Relaxed structures: P6/mmm TaB2(10-11) on R-3m GeSb2Te4(0001)

5 cells of TaB2(10-11) on 4 of GeSb2Te4(0001), with [4-51-3] along [1-210]; the film is strained by +0.2% and −4.2% in the plane and +1.2% along its normal. The learned potential PET-MAD placed the film on the substrate, for up to three pairs of terminations. DFT then relaxed up to 6 Å on each side of the interface, with the rest of the substrate held and the rest of the film rigid, and the same atoms of each slab alone.

The interface (60 B, 8 Ge, 16 Sb, 30 Ta and 32 Te atoms), relaxed in r2SCAN+rVV10:
146
Lattice="8.5197 0 0 -4.2598 7.3783 0 0 0 51.2" pbc="T T F"
Te 0.002 2.46 6.547
Te 4.262 2.46 6.547
Te -2.128 6.149 6.547
Te 2.132 6.149 6.547
Sb 2.136 1.232 8.246
Sb 6.395 1.232 8.246
Sb 0.006 4.921 8.246
Sb 4.265 4.921 8.246
Te 0.001 0.002 10.256
Te 4.261 0.002 10.256
Te -2.129 3.692 10.256
Te 2.131 3.692 10.256
Ge 0 2.459 11.913
Ge 4.26 2.459 11.913
Ge -2.13 6.149 11.913
Ge 2.13 6.149 11.913
Te 2.13 1.23 13.601
Te 6.39 1.23 13.601
Te 0 4.919 13.601
Te 4.26 4.919 13.601
Sb 0 0 15.61
Sb 4.26 0 15.61
Sb -2.13 3.689 15.61
Sb 2.13 3.689 15.61
Te 0 2.459 17.31
Te 4.26 2.459 17.31
Te -2.13 6.149 17.31
Te 2.13 6.149 17.31
Te 2.13 1.23 20.265
Te 6.39 1.23 20.265
Te 0 4.919 20.265
Te 4.26 4.919 20.265
Sb 0 0 21.965
Sb 4.26 0 21.965
Sb -2.13 3.689 21.965
Sb 2.13 3.689 21.965
Te 0 2.459 23.974
Te 4.26 2.459 23.974
Te -2.13 6.149 23.974
Te 2.13 6.149 23.974
Ge 2.13 1.23 25.663
Ge 6.39 1.23 25.663
Ge 0 4.919 25.663
Ge 4.26 4.919 25.663
Te 4.337 0.009 27.333
Te -2.104 3.77 27.321
Te 4.212 7.315 27.312
Te 2.136 3.598 27.39
Sb 2.17 6.232 29.217
Sb 4.198 2.48 29.337
Sb -2.119 6.008 29.302
Sb -0.042 2.389 29.446
Te -0.085 4.758 31.031
Te 4.389 4.964 31.027
Te 2.111 1.457 31.13
Te 6.215 0.946 31.453
B 0.708 0.44 33.586
B 6.721 1.992 33.551
B 4.124 3.384 33.598
B 1.574 4.885 33.579
B -0.985 6.363 33.587
Ta 1.963 2.556 33.924
Ta -0.598 4.075 33.92
Ta 5.328 5.523 33.941
Ta 4.5 1.095 33.962
B 5.711 3.208 34.048
B 3.143 4.657 34.021
Ta 2.793 7.001 33.957
B 2.291 0.219 34.065
B -0.24 1.725 34.062
B 0.597 6.143 34.052
B 2.854 1.207 35.631
B 0.304 2.683 35.617
B -2.253 4.159 35.62
B 3.711 5.631 35.633
B 1.153 7.106 35.629
Ta 0.659 0.355 35.998
Ta 6.63 1.84 35.98
Ta 4.07 3.306 36.001
Ta 1.518 4.777 35.986
Ta -1.044 6.258 35.986
B 4.427 0.971 36.319
B 1.869 2.449 36.317
B -0.686 3.923 36.32
B 5.278 5.396 36.322
B 2.722 6.875 36.323
B 7.543 0.475 37.726
B 4.992 1.948 37.724
B 2.431 3.422 37.73
B -0.124 4.894 37.725
B -2.679 6.371 37.73
Ta 2.783 1.084 38.095
Ta 0.231 2.558 38.103
Ta -2.328 4.034 38.103
Ta 3.637 5.507 38.097
Ta 1.079 6.985 38.099
B 0.577 0.209 38.449
B 6.541 1.685 38.449
B 3.985 3.161 38.449
B 1.429 4.636 38.449
B -1.127 6.112 38.449
B 1.137 1.18 39.847
B -1.419 2.655 39.847
B 4.545 4.131 39.847
B 1.989 5.607 39.847
B -0.567 7.082 39.847
Ta 7.449 0.307 40.198
Ta 4.894 1.782 40.198
Ta 2.338 3.258 40.198
Ta -0.218 4.734 40.198
Ta -2.774 6.209 40.198
B 2.688 0.913 40.549
B 0.132 2.389 40.549
B 6.095 3.865 40.549
B 3.54 5.34 40.549
B 0.984 6.816 40.549
B 5.812 0.421 41.938
B 3.256 1.897 41.938
B 0.701 3.372 41.938
B -1.855 4.848 41.938
B 4.108 6.324 41.938
Ta 1.051 1.025 42.291
Ta 7.015 2.501 42.291
Ta 4.459 3.977 42.291
Ta 1.903 5.452 42.291
Ta -0.653 6.928 42.291
B 7.382 0.188 42.623
B 4.826 1.663 42.623
B 2.27 3.139 42.623
B -0.286 4.615 42.623
B -2.842 6.09 42.623
Ta 5.734 0.281 44.279
B -0.586 1.142 44.303
Ta 3.178 1.757 44.279
B 5.378 2.617 44.303
Ta 0.622 3.233 44.279
B 2.822 4.093 44.303
Ta -1.934 4.708 44.279
B 0.266 5.569 44.303
Ta 4.03 6.184 44.279
B -2.29 7.044 44.303
B 1.016 0.963 44.706
B 6.98 2.439 44.706
B 4.424 3.915 44.706
B 1.868 5.39 44.706
B -0.688 6.866 44.706

The strained slab of P6/mmm TaB2(10-11) alone (60 B and 30 Ta atoms), relaxed in r2SCAN+rVV10:
90
Lattice="8.5197 0 0 -4.2598 7.3783 0 0 0 25.6" pbc="T T F"
B 0.66 0.363 7.208
B 6.622 1.836 7.202
B 4.062 3.315 7.202
B 1.508 4.793 7.209
B -1.045 6.268 7.21
B 5.662 3.13 7.417
B 2.254 0.176 7.505
B -0.301 1.651 7.492
B 3.104 4.604 7.495
B 0.548 6.08 7.512
Ta 4.453 1.036 7.643
Ta 1.893 2.508 7.644
Ta -0.666 3.981 7.644
Ta 5.304 5.454 7.643
Ta 2.749 6.933 7.645
B 2.821 1.16 9.32
B 0.265 2.636 9.322
B -2.29 4.113 9.326
B 3.674 5.587 9.322
B 1.117 7.062 9.32
Ta 0.63 0.319 9.643
Ta 6.595 1.795 9.642
Ta 4.04 3.27 9.642
Ta 1.484 4.745 9.643
Ta -1.073 6.221 9.645
B 4.397 0.938 9.984
B 1.84 2.412 9.986
B -0.716 3.889 9.986
B 5.249 5.364 9.986
B 2.692 6.839 9.986
B 7.523 0.452 11.383
B 4.968 1.928 11.383
B 2.413 3.403 11.383
B -0.144 4.878 11.385
B -2.7 6.354 11.385
Ta 2.763 1.058 11.756
Ta 0.207 2.534 11.756
Ta 6.171 4.011 11.757
Ta 3.614 5.485 11.756
Ta 1.058 6.961 11.756
B 0.556 0.189 12.105
B 6.52 1.665 12.105
B 3.964 3.14 12.105
B 1.408 4.616 12.105
B -1.148 6.091 12.105
B 1.116 1.159 13.504
B -1.44 2.635 13.504
B 4.524 4.11 13.504
B 1.968 5.586 13.504
B -0.588 7.062 13.504
Ta 7.428 0.286 13.854
Ta 4.872 1.762 13.854
Ta 2.317 3.237 13.854
Ta -0.239 4.713 13.854
Ta -2.795 6.189 13.854
B 2.667 0.893 14.206
B 0.111 2.368 14.206
B 6.074 3.844 14.206
B 3.518 5.32 14.206
B 0.963 6.795 14.206
B 5.791 0.4 15.595
B 3.235 1.876 15.595
B 0.679 3.352 15.595
B -1.877 4.827 15.595
B 4.087 6.303 15.595
Ta 1.03 1.005 15.948
Ta 6.994 2.48 15.948
Ta 4.438 3.956 15.948
Ta 1.882 5.432 15.948
Ta -0.674 6.907 15.948
B 7.361 0.167 16.28
B 4.805 1.643 16.28
B 2.249 3.118 16.28
B -0.307 4.594 16.28
B -2.863 6.07 16.28
Ta 5.712 0.261 17.936
Ta 3.157 1.736 17.936
Ta 0.601 3.212 17.936
Ta -1.955 4.688 17.936
Ta 4.008 6.163 17.936
B -0.607 1.121 17.96
B 5.357 2.597 17.96
B 2.801 4.072 17.96
B 0.245 5.548 17.96
B -2.311 7.024 17.96
B 0.995 0.943 18.362
B 6.959 2.418 18.362
B 4.403 3.894 18.362
B 1.847 5.37 18.362
B -0.709 6.845 18.362
